Relaxed crystal structures

MnSi2O5 (C2/c), relaxed in HSE06:
{"group": "C2/c", "cell": {"a": 6.429, "b": 8.109, "c": 6.617, "beta": 115.12}, "sites": [["Mn", "4e", 0, 0.3181, 0.25], ["Si", "4a", 0, 0, 0], ["Si", "4e", 0, 0.6731, 0.25], ["O", "4e", 0, 0.0634, 0.25], ["O", "8f", 0.0804, 0.2108, 0.5955], ["O", "8f", 0.1994, 0.4544, 0.8997]]}

CsMnO2 (Pnma), relaxed in HSE06:
{"group": "Pnma", "cell": {"a": 6.438, "b": 6.171, "c": 7.696}, "sites": [["Cs", "4c", 0.1008, 0.25, 0.3755], ["Mn", "4c", 0.0429, 0.25, 0.8669], ["O", "4a", 0, 0, 0], ["O", "4c", 0.3223, 0.25, 0.8014]]}

MnO (Pbca), relaxed in HSE06:
{"group": "Pbca", "cell": {"a": 6.773, "b": 5.751, "c": 5.684}, "sites": [["Mn", "8c", 0.1355, 0.0793, 0.1799], ["O", "8c", 0.1308, 0.4048, 0.314]]}

MnFe2O4 (Cmcm), relaxed in HSE06:
{"group": "Cmcm", "cell": {"a": 2.912, "b": 9.695, "c": 9.922}, "sites": [["Mn", "4c", 0, 0.3811, 0.25], ["Fe", "8f", 0, 0.1308, 0.0754], ["O", "4c", 0, 0.0384, 0.25], ["O", "8f", 0, 0.2319, 0.6121], ["O", "4b", 0, 0.5, 0]]}

CoMnO2 (P21/c), relaxed in HSE06:
{"group": "P2_1/c", "cell": {"a": 6.577, "b": 5.679, "c": 5.634, "beta": 90.17}, "sites": [["Mn", "4e", 0.139, 0.0808, 0.1822], ["Co", "4e", 0.6312, 0.4123, 0.819], ["O", "4e", 0.1385, 0.4127, 0.3124], ["O", "4e", 0.6265, 0.0996, 0.6761]]}
